Relaxed surfaces of KAs2Mn4Ir2 (P4/mmm)

Miller indices refer to the conventional cell with roughly a = 4.0 Å, c = 10.4 Å. A slab's termination, or an adsorbate's site, needn't be the most stable one. Unless it was free, the lattice is the bulk crystal's, which may come from another functional.

A (001) slab (8 As, 8 Ir, 4 K and 16 Mn atoms), relaxed in r2SCAN:
36
Lattice="5.5498 0 0 0 5.5498 0 0 0 37.1236" pbc="T T F"
K 0 0 8.194
As 2.775 0 9.816
As 0 2.775 9.816
Mn 1.392 1.392 11.401
Mn 4.157 1.392 11.401
Mn 1.392 4.157 11.401
Mn 4.158 4.158 11.401
Ir 0 0 13.173
Ir 2.775 0 13.176
Ir 0 2.775 13.176
Ir 2.775 2.775 13.175
Mn 1.387 1.387 14.946
Mn 4.163 1.387 14.946
Mn 1.387 4.163 14.946
Mn 4.163 4.163 14.946
As 2.775 0 16.526
As 0 2.775 16.526
K 0 0 18.562
K 2.775 2.775 18.561
As 2.775 0 20.597
As 0 2.775 20.597
Mn 1.388 1.388 22.178
Mn 4.162 1.388 22.178
Mn 1.388 4.162 22.178
Mn 4.162 4.162 22.178
Ir 0 0 23.948
Ir 2.775 0 23.947
Ir 0 2.775 23.947
Ir 2.775 2.775 23.95
Mn 1.383 1.383 25.722
Mn 4.167 1.383 25.722
Mn 1.383 4.167 25.722
Mn 4.167 4.167 25.722
As 2.775 0 27.308
As 0 2.775 27.308
K 2.775 2.775 28.929

A (112) slab (20 As, 20 Ir, 10 K and 40 Mn atoms), relaxed in r2SCAN:
90
Lattice="5.5498 0 0 0 24.2526 0 0 0 27.2929" pbc="T T F"
As 0 6.378 7.571
As 0 18.504 7.571
K 2.775 8.4 8.214
K 2.775 20.527 8.214
Mn 1.357 4.576 8.331
Mn 4.193 4.576 8.331
Mn 1.357 16.703 8.331
Mn 4.193 16.703 8.331
Ir 0 2.466 8.892
Ir 0 14.593 8.892
Ir 2.775 2.468 8.963
Ir 2.775 14.594 8.963
Mn 1.392 0.27 9.176
Mn 4.158 0.27 9.176
Mn 1.392 12.397 9.176
Mn 4.158 12.397 9.176
As 0 10.302 9.453
As 0 22.428 9.453
As 2.775 5.328 10.225
As 2.775 17.455 10.225
Mn 1.359 3.331 10.918
Mn 4.191 3.331 10.918
Mn 1.359 15.457 10.918
Mn 4.191 15.457 10.918
K 0 7.207 10.993
K 0 19.333 10.993
Ir 0 1.101 11.318
Ir 2.775 1.097 11.276
Ir 0 13.228 11.318
Ir 2.775 13.223 11.276
Mn 1.381 10.988 11.528
Mn 4.169 10.988 11.528
Mn 1.381 23.114 11.528
Mn 4.169 23.114 11.528
As 2.775 8.924 11.943
As 2.775 21.05 11.943
As 0 4.03 12.917
As 0 16.157 12.917
Mn 1.39 1.952 13.358
Mn 4.16 1.952 13.358
Mn 1.39 14.078 13.358
Mn 4.16 14.078 13.358
K 2.775 5.776 13.646
Ir 0 11.84 13.646
Ir 2.775 11.84 13.646
K 2.775 17.903 13.646
Ir 0 23.966 13.646
Ir 2.775 23.966 13.646
Mn 1.39 9.601 13.935
Mn 4.16 9.601 13.935
Mn 1.39 21.728 13.935
Mn 4.16 21.728 13.935
As 0 7.523 14.376
As 0 19.649 14.376
As 2.775 2.629 15.349
As 2.775 14.755 15.349
Mn 1.381 0.565 15.765
Mn 4.169 0.565 15.765
Mn 1.381 12.691 15.765
Mn 4.169 12.691 15.765
Ir 0 10.452 15.975
Ir 2.775 10.456 16.017
Ir 0 22.578 15.975
Ir 2.775 22.582 16.017
K 0 4.346 16.3
K 0 16.472 16.3
Mn 1.359 8.222 16.375
Mn 4.191 8.222 16.375
Mn 1.359 20.348 16.375
Mn 4.191 20.348 16.375
As 2.775 6.225 17.068
As 2.775 18.351 17.068
As 0 1.251 17.84
As 0 13.377 17.84
Mn 1.392 11.282 18.117
Mn 4.158 11.282 18.117
Mn 1.392 23.409 18.117
Mn 4.158 23.409 18.117
Ir 2.775 9.085 18.33
Ir 2.775 21.212 18.33
Ir 0 9.087 18.401
Ir 0 21.213 18.401
Mn 1.357 6.977 18.962
Mn 4.193 6.977 18.962
Mn 1.357 19.103 18.962
Mn 4.193 19.103 18.962
K 2.775 3.152 19.079
K 2.775 15.279 19.079
As 0 5.175 19.722
As 0 17.301 19.722

A (113) slab (20 As, 20 Ir, 10 K and 40 Mn atoms), relaxed in r2SCAN with the first 36 atoms held:
90
Lattice="5.5498 0 0 0 27.2431 0 0 0 26.4112" pbc="T T F"
K 2.775 6.838 11.09
K 0 20.46 11.09
As 2.775 3.53 12.042
As 0 17.152 12.042
Mn 1.387 1.43 12.173
Mn 4.162 1.43 12.173
Mn 1.387 10.551 12.204
Mn 4.162 10.551 12.204
Ir 0 12.801 12.188
Ir 2.775 12.801 12.188
Mn 1.387 15.051 12.173
Mn 4.162 15.051 12.173
Mn 1.387 24.173 12.204
Mn 4.162 24.173 12.204
Ir 0 26.423 12.188
Ir 2.775 26.423 12.188
As 0 8.45 12.335
As 2.775 22.072 12.335
K 0 5.142 13.287
K 2.775 18.764 13.287
As 0 1.835 14.238
As 2.775 15.456 14.238
Mn 1.387 8.855 14.4
Mn 4.162 8.855 14.4
Ir 0 11.105 14.385
Ir 2.775 11.105 14.385
Mn 1.387 13.355 14.369
Mn 4.162 13.355 14.369
Mn 1.387 22.477 14.4
Mn 4.162 22.477 14.4
Ir 0 24.727 14.385
Ir 2.775 24.727 14.385
Mn 1.387 26.977 14.369
Mn 4.162 26.977 14.369
As 2.775 6.754 14.531
As 0 20.376 14.531
Mn 1.404 4.645 7.576
Mn 4.146 4.645 7.576
Mn 1.371 18.267 7.576
Mn 4.179 18.267 7.576
Mn 1.38 0.319 7.82
Mn 4.169 0.319 7.82
Ir 2.775 2.549 7.837
As 0 11.87 7.844
Mn 1.395 13.94 7.82
Mn 4.155 13.94 7.82
Ir 0 16.171 7.837
As 2.775 25.492 7.844
Ir 0 2.493 7.888
Ir 2.775 16.115 7.888
K 0 8.772 8.821
K 2.775 22.394 8.821
As 0 5.363 9.553
As 2.775 18.985 9.553
Ir 0 0.864 10.012
Ir 2.775 0.852 10.046
Mn 1.399 3.165 9.951
Mn 4.151 3.165 9.951
Mn 1.38 12.237 9.975
Mn 4.17 12.237 9.975
Ir 0 14.473 10.046
Ir 2.775 14.486 10.012
Mn 1.376 16.786 9.951
Mn 4.173 16.786 9.951
Mn 1.395 25.859 9.975
Mn 4.155 25.859 9.975
As 2.775 10.143 10.124
As 0 23.764 10.124
K 2.775 3.501 15.518
K 0 17.122 15.518
As 2.775 0.155 16.511
Ir 0 9.337 16.511
Ir 2.775 9.354 16.532
As 0 13.776 16.511
Ir 0 22.976 16.532
Ir 2.775 22.958 16.511
Mn 1.353 7.121 16.575
Mn 4.197 7.121 16.575
Mn 1.351 11.638 16.561
Mn 4.199 11.638 16.561
Mn 1.422 20.742 16.575
Mn 4.128 20.742 16.575
Mn 1.424 25.26 16.561
Mn 4.126 25.26 16.561
As 0 5.157 16.893
As 2.775 18.779 16.893
K 0 1.529 17.688
K 2.775 15.151 17.688
As 2.775 10.787 18.432
As 0 24.409 18.432

A (225) slab (20 As, 20 Ir, 10 K and 40 Mn atoms, net moment 0.6 μB), relaxed in r2SCAN with the first 33 atoms held:
90
Lattice="5.5498 0 0 2.7749 25.6415 0 0 0 27.163" pbc="T T F"
Mn 4.162 18.844 11.655
Mn 6.937 18.844 11.655
Ir 2.775 16.604 11.864
Ir 5.55 16.604 11.864
Mn 4.162 14.363 12.072
Mn 6.937 14.363 12.072
As 5.55 12.281 12.382
K 2.775 22.639 12.447
As 2.775 7.354 12.512
Mn 1.387 5.272 12.822
Mn 4.162 5.272 12.822
Ir 2.775 3.032 13.031
Ir 5.55 3.032 13.031
Mn 1.387 0.792 13.239
Mn 4.162 0.792 13.239
As 5.55 24.351 13.549
K 5.55 9.067 13.614
As 2.775 19.425 13.679
Mn 4.162 17.343 13.989
Mn 6.937 17.343 13.989
Ir 2.775 15.102 14.197
Ir 5.55 15.102 14.197
Mn 4.162 12.862 14.406
Mn 6.937 12.862 14.406
As 2.775 10.78 14.716
As 5.55 5.853 14.846
K 5.55 21.137 14.781
Mn 1.387 3.771 15.156
Mn 4.162 3.771 15.156
Ir 2.775 1.531 15.364
Ir 5.55 1.531 15.364
Mn 4.162 24.932 15.572
Mn 6.937 24.932 15.572
As 2.756 10.097 7.614
K 5.552 0.05 7.83
Mn 1.419 8.223 8.132
Mn 4.148 8.186 8.099
Ir 2.761 6.038 8.433
Ir 5.558 6.016 8.489
K 5.541 12.052 8.499
Mn 1.391 3.803 8.58
Mn 4.162 3.816 8.578
As 2.778 1.684 8.74
As 2.778 22.288 8.798
Mn 4.129 20.36 9.288
Mn 6.969 20.354 9.284
Ir 5.548 18.146 9.634
Ir 2.777 18.161 9.581
Mn 4.169 15.926 9.721
Mn 6.93 15.928 9.72
As 2.774 13.825 9.941
As 5.54 8.853 10.071
K 5.551 24.07 10.103
Mn 1.398 6.777 10.505
Mn 4.146 6.777 10.492
Ir 5.549 4.515 10.713
Ir 2.775 4.526 10.757
Mn 1.401 2.274 10.869
Mn 4.151 2.277 10.867
As 5.549 0.199 11.223
K 2.768 10.63 11.179
As 5.55 20.913 11.277
K 2.781 7.514 16.044
As 5.551 17.931 16.02
As 2.785 22.837 15.991
Mn 4.163 15.855 16.351
Mn 6.934 15.852 16.352
Ir 2.776 13.618 16.473
Ir 5.55 13.607 16.513
Mn 1.41 11.357 16.733
Mn 4.145 11.357 16.718
As 5.559 9.28 17.142
As 2.771 4.347 17.274
Mn 1.379 2.244 17.501
Mn 4.167 2.257 17.501
Ir 2.789 0.015 17.647
Ir 5.541 0.038 17.593
K 2.79 19.62 17.677
Mn 6.907 23.472 17.921
Mn 4.169 23.515 17.961
As 2.767 16.359 18.428
As 5.581 21.615 18.46
Ir 5.541 12.077 18.733
Mn 4.167 14.292 18.655
Mn 6.929 14.276 18.656
K 5.559 6.071 18.755
Ir 2.791 12.064 18.797
Mn 1.402 9.916 19.123
Mn 4.128 9.875 19.083
As 2.796 8.006 19.618

A (113) slab (20 As, 20 Ir, 10 K and 40 Mn atoms, net moment 1.2 μB), relaxed in r2SCAN with the first 24 atoms held:
90
Lattice="5.5498 0 0 0 27.2431 0 0 0 26.5419" pbc="T T F"
As 2.775 13.538 11.221
As 0 27.159 11.221
K 2.775 10.23 12.173
K 0 23.851 12.173
As 2.775 6.922 13.125
As 0 20.544 13.125
Mn 1.387 0.321 13.287
Mn 4.162 0.321 13.287
Ir 0 2.571 13.271
Ir 2.775 2.571 13.271
Mn 1.387 4.821 13.255
Mn 4.162 4.821 13.255
Mn 1.387 13.943 13.287
Mn 4.162 13.943 13.287
Ir 0 16.193 13.271
Ir 2.775 16.193 13.271
Mn 1.387 18.443 13.255
Mn 4.162 18.443 13.255
As 0 11.842 13.417
As 2.775 25.463 13.417
K 0 8.534 14.369
K 2.775 22.156 14.369
As 0 5.226 15.321
As 2.775 18.848 15.321
K 0.003 0.057 7.827
As 2.744 10.067 8.475
As 0 23.853 8.518
Mn 4.156 8.123 8.796
Mn 1.421 8.168 8.846
Mn 1.351 21.884 8.833
Mn 4.199 21.884 8.833
As 2.78 1.6 8.887
Mn 1.391 3.722 8.902
Mn 4.163 3.738 8.901
Ir 2.757 5.965 8.947
As 0.001 15.361 8.943
Mn 1.396 17.451 8.893
Mn 4.155 17.451 8.894
Ir 0.001 19.671 8.948
Ir 0.011 5.936 9.001
Ir 2.775 19.661 9.017
K 5.537 12.019 9.436
K 2.776 25.489 9.964
As 5.539 8.635 10.819
As 2.776 22.221 10.867
Mn 1.401 2.009 11.056
Mn 4.152 2.013 11.055
Ir 0 4.252 11.089
Ir 2.775 4.261 11.134
Mn 1.396 6.522 11.077
Mn 4.148 6.524 11.06
Mn 1.394 15.642 11.06
Mn 4.156 15.643 11.06
Ir 0.001 17.872 11.127
Ir 2.775 17.897 11.089
Mn 1.36 20.147 11.077
Mn 4.191 20.146 11.077
Ir 2.775 0.881 15.408
Ir -0.001 14.514 15.415
Ir 0 0.89 15.453
Mn 1.398 3.13 15.487
Mn 4.149 3.133 15.486
Mn 1.359 12.239 15.465
Mn 4.19 12.238 15.465
Ir 2.775 14.489 15.453
Mn 1.394 16.742 15.481
Mn 4.156 16.743 15.482
Mn 1.402 25.861 15.482
Mn 4.154 25.864 15.465
As 2.774 10.164 15.675
As 0.011 23.75 15.723
K 2.774 6.896 16.578
K 0.013 20.366 17.106
Ir 2.775 12.724 17.525
Ir 5.538 26.449 17.541
Mn 1.387 1.404 17.641
Mn 4.158 1.42 17.639
Ir 5.549 12.714 17.594
Mn 1.395 14.934 17.648
Mn 4.154 14.935 17.649
As 5.549 17.024 17.599
Ir 2.792 26.42 17.595
As 2.77 3.542 17.655
Mn 1.351 10.502 17.709
Mn 4.198 10.501 17.709
Mn 4.129 24.218 17.696
Mn 1.394 24.263 17.746
As 0 8.533 18.024
As 2.805 22.318 18.067
K 5.547 5.085 18.715

A (225) slab (20 As, 20 Ir, 10 K and 40 Mn atoms, net moment 1 μB), relaxed in r2SCAN with the first 36 atoms held:
90
Lattice="5.5498 0 0 2.7749 25.6415 0 0 0 26.9176" pbc="T T F"
Mn 1.387 6.774 11.28
Mn 4.162 6.774 11.28
Ir 2.775 4.534 11.489
Ir 5.55 4.534 11.489
Mn 1.387 2.293 11.697
Mn 4.162 2.293 11.697
As 5.55 0.211 12.007
K 2.775 10.569 12.072
As 5.55 20.926 12.137
Mn 4.162 18.844 12.447
Mn 6.937 18.844 12.447
Ir 2.775 16.604 12.655
Ir 5.55 16.604 12.655
Mn 4.162 14.363 12.864
Mn 6.937 14.363 12.864
As 5.55 12.281 13.174
K 2.775 22.639 13.239
As 2.775 7.354 13.304
Mn 1.387 5.272 13.614
Mn 4.162 5.272 13.614
Ir 2.775 3.032 13.822
Ir 5.55 3.032 13.822
Mn 1.387 0.792 14.031
Mn 4.162 0.792 14.031
As 5.55 24.351 14.341
K 5.55 9.067 14.406
As 2.775 19.425 14.47
Mn 4.162 17.343 14.781
Mn 6.937 17.343 14.781
Ir 2.775 15.102 14.989
Ir 5.55 15.102 14.989
Mn 4.162 12.862 15.197
Mn 6.937 12.862 15.197
As 2.775 10.78 15.508
As 5.55 5.853 15.637
K 5.55 21.137 15.572
Mn 4.178 21.655 7.599
Mn 6.921 21.654 7.598
Ir 5.549 19.586 8.03
Ir 2.775 19.534 8.087
Mn 4.157 17.361 8.211
Mn 6.943 17.361 8.21
As 2.743 10.087 8.392
As 5.55 15.298 8.425
K 5.552 0.237 8.549
Mn 1.416 8.227 8.926
Mn 4.154 8.187 8.891
Ir 2.762 6.045 9.206
K 5.532 12.058 9.187
Ir 5.557 6.021 9.26
Mn 1.385 3.806 9.355
Mn 4.169 3.817 9.354
As 2.774 22.546 9.505
As 2.778 1.703 9.572
Mn 4.173 20.382 10.086
Mn 6.926 20.382 10.086
Ir 2.775 18.097 10.344
Ir 5.549 18.088 10.377
Mn 4.17 15.849 10.504
Mn 6.929 15.849 10.503
As 2.774 13.782 10.827
As 5.541 8.867 10.86
K 5.55 24.155 10.934
Mn 1.399 3.779 15.989
Mn 4.148 3.781 15.988
Ir 2.775 1.532 16.095
Ir 5.55 1.543 16.14
Mn 6.928 24.922 16.346
Mn 4.176 24.922 16.36
K 2.774 7.623 16.738
As 2.785 22.837 16.772
As 5.551 17.925 16.873
Mn 4.194 15.814 17.115
Mn 6.907 15.812 17.116
Ir 2.775 13.525 17.281
Ir 5.55 13.517 17.262
Mn 1.352 11.313 17.512
Mn 4.199 11.313 17.511
As 5.55 9.382 17.996
As 2.771 4.368 18.116
Mn 1.387 2.235 18.278
Mn 4.158 2.248 18.275
Ir 2.789 0.011 18.418
Ir 5.54 0.034 18.362
K 2.783 19.545 18.398
Mn 4.173 23.505 18.743
Mn 6.903 23.462 18.704
K 5.548 6.008 19.025
As 2.781 15.102 19.053
As 5.571 21.584 19.205
